Relaxed surfaces of MgTe2 (Pnnm)

Miller indices refer to the conventional cell with roughly a = 5.8 Å, b = 7.1 Å, c = 4.3 Å. A slab's termination, or an adsorbate's site, needn't be the most stable one. Unless it was free, the lattice is the bulk crystal's, which may come from another functional.

A (101) slab (8 Mg and 16 Te atoms), relaxed in r2SCAN+rVV10:
24
Lattice="7.0695 0 0 0 7.2705 0 0 0 26.1699" pbc="T T F"
Te 4.369 3.559 7.04
Te 6.235 7.194 7.04
Mg 6.912 2.568 8.037
Mg 3.692 6.203 8.037
Te 2.695 1.771 8.357
Te 0.839 5.406 8.357
Te 6.205 2.622 10.77
Te 4.4 6.257 10.77
Mg 3.455 1.741 11.236
Mg 0.08 5.376 11.236
Te 0.813 0.828 12.032
Te 2.722 4.464 12.032
Te 4.348 1.602 14.138
Te 6.257 5.237 14.138
Mg 6.99 0.689 14.933
Mg 3.614 4.324 14.933
Te 0.865 3.444 15.4
Te 2.67 7.079 15.4
Te 6.23 0.659 17.813
Te 4.374 4.294 17.813
Mg 0.157 3.497 18.133
Mg 3.378 7.132 18.133
Te 2.7 2.506 19.13
Te 0.835 6.142 19.13

A (010) slab (4 Mg and 8 Te atoms), relaxed in r2SCAN+rVV10:
12
Lattice="4.4036 0 0 0 5.7853 0 0 0 26.5829" pbc="T T F"
Te 0 1.308 7.102
Mg 2.202 2.816 8.177
Te 0 4.769 8.606
Te 2.202 1.711 10.772
Mg 0 5.689 11.464
Te 2.202 3.956 12.364
Te 0 1.063 14.219
Mg 2.202 2.796 15.119
Te 0 4.604 15.811
Te 2.202 1.877 17.977
Mg 0 5.709 18.406
Te 2.202 4.201 19.481

A (001) slab (16 Mg and 32 Te atoms), relaxed in r2SCAN+rVV10:
48
Lattice="7.0695 0 0 0 11.5705 0 0 0 31.9344" pbc="T T F"
Te 0.893 7.599 7.124
Te 6.176 9.757 7.124
Mg 3.535 8.678 7.852
Te 4.256 1.087 9.052
Te 2.814 4.699 9.052
Mg 0.296 6.059 9.461
Mg 6.774 11.297 9.461
Te 4.461 6.812 9.715
Te 2.609 10.544 9.715
Mg 3.535 2.893 11.204
Te 0.804 1.767 11.379
Te 6.265 4.018 11.379
Te 0.867 7.603 11.76
Te 6.203 9.753 11.76
Mg 3.535 8.678 11.896
Te 4.367 1.114 13.529
Te 2.702 4.671 13.529
Mg 0.035 0.101 13.761
Mg 7.035 5.685 13.761
Te 4.357 6.838 14.014
Te 2.712 10.518 14.014
Mg 3.535 2.893 15.697
Te 0.838 1.793 15.958
Te 6.231 3.992 15.958
Te 0.838 7.578 15.976
Te 6.231 9.777 15.976
Mg 3.535 8.678 16.237
Te 4.357 1.052 17.92
Te 2.712 4.733 17.92
Mg 0.035 5.886 18.173
Mg 7.035 11.47 18.173
Te 4.367 6.899 18.405
Te 2.702 10.457 18.405
Mg 3.535 2.893 20.039
Te 0.867 1.818 20.174
Te 6.203 3.967 20.174
Te 0.804 7.552 20.555
Te 6.265 9.804 20.555
Mg 3.535 8.678 20.73
Te 4.461 1.026 22.22
Te 2.609 4.759 22.22
Mg 0.296 0.274 22.474
Mg 6.774 5.512 22.474
Te 4.256 6.872 22.883
Te 2.814 10.484 22.883
Mg 3.535 2.893 24.082
Te 0.893 1.813 24.81
Te 6.176 3.972 24.81

A (201) slab (10 Mg and 20 Te atoms), relaxed in r2SCAN+rVV10:
30
Lattice="7.0695 0 0 0 10.5374 0 0 0 27.0458" pbc="T T F"
Te 4.553 7.928 7.215
Te 6.294 4.109 8.132
Mg 6.843 6.805 8.388
Te 2.74 6.571 8.82
Te 4.371 1.109 9.464
Mg 3.708 3.878 9.512
Te 0.856 3.291 10.215
Mg 6.944 0.588 10.721
Te 6.243 8.217 10.742
Te 2.702 10.409 11.309
Mg 3.419 7.606 11.532
Te 4.399 4.872 12.066
Te 0.807 7.088 12.707
Mg 0.009 4.298 12.962
Te 6.217 1.452 13.317
Te 2.683 3.49 13.729
Mg 3.544 0.643 14.084
Te 4.342 8.391 14.339
Te 0.865 0.069 14.98
Mg 6.953 7.873 15.514
Te 6.237 5.069 15.737
Mg 3.409 4.354 16.325
Te 2.708 7.261 16.304
Te 4.39 1.65 16.831
Mg 0.174 1.064 17.534
Te 0.836 3.832 17.581
Te 6.274 8.907 18.226
Mg 3.309 8.674 18.658
Te 2.76 0.833 18.914
Te 1.018 7.55 19.831
